Relaxed structures from a DFT study of these cases:
- the sublimation Ga2(C2H6NO)2(Me)4(s) → Ga2(C2H6NO)2(Me)4(g) (C2H6NO has SMILES CN(C)[O-]); molecular crystal, 2 formula units per primitive cell
- the sublimation 1/2 Ga2(C2H6NO)2(Me)4(s) → GaC4H12NO(g) (C2H6NO has SMILES CN(C)[O-]); molecular crystal, 2 formula units per primitive cell
- gaseous Ga2(C2H6NO)2(Me)4 in the saturated vapor over solid Ga2(C2H6NO)2(Me)4 (C2H6NO has SMILES CN(C)[O-]); molecular crystal, 2 formula units per primitive cell
- gaseous GaC4H12NO in the saturated vapor over solid Ga2(C2H6NO)2(Me)4 (C2H6NO has SMILES CN(C)[O-]); molecular crystal, 2 formula units per primitive cell
- gaseous Ga2(C2H6NO)2(Me)4 (C2H6NO has SMILES CN(C)[O-]); 2 formula units per primitive cell
- gaseous GaC4H12NO, the monomer of Ga2(C2H6NO)2(Me)4 (C2H6NO has SMILES CN(C)[O-]); 2 formula units per primitive cell

They can include metastable forms, forms that only their symmetry keeps from distorting, and reference structures, such as a clean host or a free molecule. Many lattices were held, and may come from another functional.

The crystal (GaC4H12NO), relaxed in rev-vdW-DF2 with the lattice free:
{"group": "P2_1/c", "cell": {"a": 6.984, "b": 8.605, "c": 11.527, "beta": 100.27}, "sites": [["C", "4e", 0.0422, 0.129, 0.2539], ["C", "4e", 0.2067, 0.2241, 0.4427], ["C", "4e", 0.2603, 0.654, 0.5315], ["C", "4e", 0.3821, 0.0021, 0.6829], ["Ga", "4e", 0.2098, 0.6255, 0.0646], ["H", "4e", 0.0164, 0.7451, 0.2731], ["H", "4e", 0.0595, 0.5401, 0.2882], ["H", "4e", 0.1237, 0.5909, 0.5004], ["H", "4e", 0.1607, 0.158, 0.9134], ["H", "4e", 0.1851, 0.112, 0.2274], ["H", "4e", 0.2134, 0.2159, 0.5383], ["H", "4e", 0.306, 0.1021, 0.7132], ["H", "4e", 0.3378, 0.596, 0.6114], ["H", "4e", 0.3506, 0.1992, 0.4204], ["H", "4e", 0.351, 0.6454, 0.4626], ["H", "4e", 0.4362, 0.5715, 0.2602], ["H", "4e", 0.4907, 0.5454, 0.8518], ["N", "4e", 0.0626, 0.1119, 0.3827], ["O", "4e", 0.1322, 0.5452, 0.9077]]}

A free molecule (8 C, 2 Ga, 24 H, 2 N and 2 O atoms), relaxed in rev-vdW-DF2:
38
pbc="F F F"
H 0.773 1.36 -1.77
H 2.132 0.37 -2.417
H 0.548 0.435 -3.283
H 1.898 -2.048 -2.473
H 0.508 -2.813 -1.635
H 0.244 -1.963 -3.197
H -0.773 -1.36 1.77
H -2.132 -0.37 2.417
H -0.548 -0.435 3.283
H -1.898 2.048 2.473
H -0.508 2.813 1.635
H -0.244 1.963 3.197
H -2.001 1.442 -2.559
H -3.462 0.459 -2.301
H -2.219 -0.098 -3.441
H -2.289 -2.981 -1.206
H -1.145 -2.861 0.157
H -2.826 -2.295 0.341
H 2.001 -1.442 2.559
H 3.462 -0.459 2.301
H 2.219 0.098 3.441
H 2.289 2.981 1.206
H 1.145 2.861 -0.157
H 2.826 2.295 -0.341
O -1.295 0.849 0.297
O 1.295 -0.849 -0.297
C 1.038 0.438 -2.298
C 0.82 -1.968 -2.259
C -1.038 -0.438 2.298
C -0.82 1.968 2.259
C -2.377 0.411 -2.477
C -1.977 -2.355 -0.355
C 2.377 -0.411 2.477
C 1.977 2.355 0.355
N 0.551 -0.719 -1.525
N -0.551 0.719 1.525
Ga -1.487 -0.549 -0.999
Ga 1.487 0.549 0.999

A free molecule (4 C, 1 Ga, 12 H, 1 N and 1 O atoms), relaxed in rev-vdW-DF2:
19
pbc="F F F"
H 1.994 -0.407 -1.489
H 2.931 0.413 -0.193
H 2.433 1.316 -1.673
H 1.785 2.089 1.201
H 0.052 2.432 0.875
H 1.294 2.98 -0.288
H -0.463 -2.308 2.4
H -1.443 -3.299 1.275
H -2.231 -2.06 2.272
H -3.096 -0.508 -1.138
H -1.732 0.588 -1.575
H -1.745 -1.105 -2.13
O 0.557 -0.091 0.642
N 0.865 0.94 -0.35
Ga -1.019 -0.965 0.303
C 2.131 0.541 -0.952
C 1.013 2.176 0.408
C -1.316 -2.296 1.709
C -2.011 -0.436 -1.297

A free molecule (4 C, 1 Ga, 12 H, 1 N and 1 O atoms), relaxed in rev-vdW-DF2:
19
pbc="F F F"
H -2.209 0.851 0.094
H -1.548 2.371 0.779
H -1.778 0.924 1.834
H 0.84 2.446 1.392
H 1.837 0.978 1.132
H 0.619 1 2.449
H -2.017 -0.782 -2.08
H -2.021 -1.856 -0.655
H -1.215 -2.377 -2.151
H 2.192 -1.724 0.426
H 2.237 -2.269 -1.266
H 2.811 -0.631 -0.842
O 0.18 1.243 -0.855
N -0.155 0.805 0.508
Ga 0.249 -0.682 -0.889
C -1.506 1.268 0.824
C 0.846 1.342 1.428
C -1.422 -1.509 -1.51
C 2.059 -1.4 -0.618
